Relaxed surfaces of NC11Zr12Co4 (Pmmm)

Miller indices refer to the conventional cell with roughly a = 6.6 Å, b = 6.6 Å, c = 8.3 Å. A slab's termination, or an adsorbate's site, needn't be the most stable one. Unless it was free, the lattice is the bulk crystal's, which may come from another functional.

A (001) slab (44 C, 16 Co, 4 N and 48 Zr atoms), relaxed in PBEsol with the first 40 atoms held:
112
Lattice="6.5687 0 0 0 13.1196 0 0 0 29.251" pbc="T T F"
Co 1.603 1.448 11.626
Co 4.966 1.448 11.626
Co 1.603 5.112 11.626
Co 4.966 5.112 11.626
Co 1.603 8.007 11.626
Co 4.966 8.007 11.626
Co 1.603 11.672 11.626
Co 4.966 11.672 11.626
Zr 0 0 13.5
Zr 3.284 0 13.469
C 1.639 1.651 13.471
C 4.93 1.651 13.471
Zr 0 3.28 13.455
Zr 3.284 3.28 13.453
C 1.639 4.909 13.471
C 4.93 4.909 13.471
Zr 0 6.56 13.5
Zr 3.284 6.56 13.469
C 1.639 8.21 13.471
C 4.93 8.21 13.471
Zr 0 9.84 13.455
Zr 3.284 9.84 13.453
C 1.639 11.469 13.471
C 4.93 11.469 13.471
N 0 0 15.751
C 3.284 0 15.751
Zr 1.646 1.645 15.751
Zr 4.922 1.645 15.751
C 0 3.28 15.751
C 3.284 3.28 15.751
Zr 1.646 4.915 15.751
Zr 4.922 4.915 15.751
N 0 6.56 15.751
C 3.284 6.56 15.751
Zr 1.646 8.205 15.751
Zr 4.922 8.205 15.751
C 0 9.84 15.751
C 3.284 9.84 15.751
Zr 1.646 11.475 15.751
Zr 4.922 11.475 15.751
N 0 0 7.532
C 3.284 0 7.501
C 0 3.28 7.529
C 3.284 3.28 7.523
N 0 6.56 7.532
C 3.284 6.56 7.501
C 0 9.84 7.529
C 3.284 9.84 7.523
Zr 1.641 1.638 7.579
Zr 4.928 1.638 7.579
Zr 1.641 4.922 7.579
Zr 4.928 4.922 7.579
Zr 1.641 8.198 7.579
Zr 4.928 8.198 7.579
Zr 1.641 11.482 7.579
Zr 4.928 11.482 7.579
C 1.64 1.65 9.747
C 4.929 1.65 9.747
C 1.64 4.91 9.747
C 4.929 4.91 9.747
C 1.64 8.21 9.747
C 4.929 8.21 9.747
C 1.64 11.469 9.747
C 4.929 11.469 9.747
Zr 0 0 9.814
Zr 3.284 0 9.84
Zr 0 3.28 9.848
Zr 3.284 3.28 9.842
Zr 0 6.56 9.814
Zr 3.284 6.56 9.84
Zr 0 9.84 9.848
Zr 3.284 9.84 9.842
Zr 0 0 17.99
Zr 3.284 0 18.023
C 1.638 1.652 18.042
C 4.931 1.652 18.042
C 1.638 4.908 18.042
C 4.931 4.908 18.042
Zr 0 6.56 17.99
Zr 3.284 6.56 18.023
C 1.638 8.211 18.042
C 4.931 8.211 18.042
C 1.638 11.468 18.042
C 4.931 11.468 18.042
Zr 0 3.28 18.055
Zr 3.284 3.28 18.056
Zr 0 9.84 18.055
Zr 3.284 9.84 18.056
Co 1.602 1.334 19.867
Co 4.967 1.334 19.867
Co 1.602 5.226 19.867
Co 4.967 5.226 19.867
Co 1.602 7.893 19.867
Co 4.967 7.893 19.867
Co 1.602 11.786 19.867
Co 4.967 11.786 19.867
Zr 3.284 0 21.498
Zr 0 3.28 21.502
Zr 3.284 3.28 21.506
Zr 3.284 6.56 21.498
Zr 0 9.84 21.502
Zr 3.284 9.84 21.506
Zr 0 0 21.553
Zr 0 6.56 21.553
C 1.645 1.703 21.716
C 4.923 1.703 21.716
C 1.645 4.857 21.716
C 4.923 4.857 21.716
C 1.645 8.263 21.716
C 4.923 8.263 21.716
C 1.645 11.416 21.716
C 4.923 11.416 21.716
